Relaxed structures: Pmn21 Cu2HgSiS4(010) on R-3m GeSb2Te4(0001)

2 cells of Cu2HgSiS4(010) on 6 of GeSb2Te4(0001), with [100] along [10-10]; the film is strained by +2.2% and −2.7% in the plane and +0.7% along its normal. The learned potential PET-MAD placed the film on the substrate, for up to three pairs of terminations. DFT then relaxed up to 6 Å on each side of the interface, with the rest of the substrate held and the rest of the film rigid, and the same atoms of each slab alone.

The strained slab of Pmn21 Cu2HgSiS4(010) alone (32 Cu, 16 Hg, 64 S and 16 Si atoms), relaxed in r2SCAN+rVV10:
128
Lattice="0 7.3783 0 -12.7795 0 0 0 0 38.4" pbc="T T F"
S -10.837 2.906 7.271
S -4.448 2.906 7.271
S -10.836 6.937 7.27
S -4.447 6.937 7.27
S -7.404 1.231 7.881
S -1.014 1.231 7.88
Cu -8.753 2.965 8.027
Cu -2.363 2.964 8.027
Cu -8.753 6.875 8.028
Cu -2.363 6.875 8.028
Si -11.659 1.232 8.282
Si -5.269 1.232 8.282
Hg -11.735 4.923 8.518
Hg -5.345 4.923 8.519
S -7.908 4.92 8.695
S -1.518 4.92 8.695
Hg -8.642 1.231 10.342
Hg -2.252 1.231 10.342
S -11.21 1.232 10.398
S -4.82 1.232 10.398
Si -8.528 4.92 10.75
Si -2.139 4.92 10.75
S -10.662 4.92 10.893
S -4.273 4.92 10.893
Cu -11.794 3.06 11.63
Cu -5.405 3.06 11.63
Cu -11.794 6.781 11.629
Cu -5.405 6.781 11.629
S -7.689 3.216 11.731
S -1.299 3.216 11.731
S -7.689 6.624 11.731
S -1.299 6.623 11.731
S -10.876 6.945 13.749
S -4.486 6.945 13.749
S -10.879 2.894 13.751
S -4.489 2.894 13.751
Cu -8.592 3.088 13.838
Cu -2.203 3.088 13.838
Cu -8.587 6.75 13.841
Cu -2.197 6.75 13.841
S -7.487 1.23 14.614
S -1.097 1.23 14.614
Si -11.739 1.23 14.784
Si -5.349 1.23 14.784
Hg -11.839 4.921 15.01
Hg -5.449 4.921 15.01
S -7.991 4.918 15.078
S -1.601 4.918 15.078
S -11.186 1.23 16.862
Hg -8.646 1.227 16.929
S -4.796 1.23 16.862
Hg -2.256 1.227 16.929
Si -8.542 4.918 17.155
Si -2.152 4.918 17.155
S -10.679 4.918 17.326
S -4.289 4.918 17.326
Cu -11.785 3.061 18.095
Cu -5.395 3.061 18.095
Cu -11.786 6.775 18.097
Cu -5.396 6.775 18.097
S -7.682 3.254 18.188
S -1.292 3.254 18.188
S -7.681 6.581 18.189
S -1.291 6.581 18.189
S -10.879 2.894 20.212
S -4.489 2.894 20.212
S -10.876 6.945 20.211
S -4.486 6.945 20.211
Cu -8.592 3.088 20.3
Cu -2.203 3.088 20.3
Cu -8.587 6.75 20.303
Cu -2.197 6.75 20.303
S -7.487 1.23 21.076
S -1.097 1.23 21.076
Si -11.739 1.23 21.245
Si -5.349 1.23 21.245
Hg -11.839 4.921 21.472
S -7.991 4.918 21.539
Hg -5.449 4.921 21.472
S -1.601 4.918 21.539
S -11.186 1.23 23.324
S -4.796 1.23 23.324
Hg -8.646 1.227 23.391
Hg -2.256 1.227 23.391
Si -8.542 4.918 23.617
Si -2.152 4.918 23.617
S -10.679 4.918 23.788
S -4.289 4.918 23.788
Cu -11.785 3.061 24.557
Cu -5.395 3.061 24.557
S -7.682 3.254 24.65
S -1.292 3.254 24.65
Cu -11.786 6.775 24.559
Cu -5.396 6.775 24.559
S -7.681 6.581 24.65
S -1.291 6.581 24.65
S -10.877 2.943 26.665
S -4.487 2.943 26.665
S -10.876 6.9 26.663
S -4.486 6.9 26.663
Cu -8.594 3.097 26.767
Cu -2.204 3.097 26.767
Cu -8.592 6.743 26.765
Cu -2.202 6.743 26.765
S -7.468 1.23 27.484
S -1.078 1.23 27.484
Si -11.724 1.231 27.629
Si -5.334 1.231 27.629
S -8.026 4.922 28.01
S -1.636 4.922 28.01
Hg -11.858 4.918 28.064
Hg -5.469 4.918 28.064
S -11.115 1.229 29.685
S -4.725 1.229 29.685
Hg -8.557 1.24 29.865
Hg -2.167 1.24 29.865
Si -8.477 4.925 30.137
Si -2.087 4.925 30.137
Cu -11.953 3.181 30.353
Cu -5.564 3.181 30.353
Cu -11.953 6.654 30.358
Cu -5.563 6.654 30.358
S -10.597 4.918 30.539
S -4.207 4.918 30.539
S -7.637 3.244 31.119
S -1.248 3.244 31.119
S -7.64 6.606 31.118
S -1.25 6.606 31.118
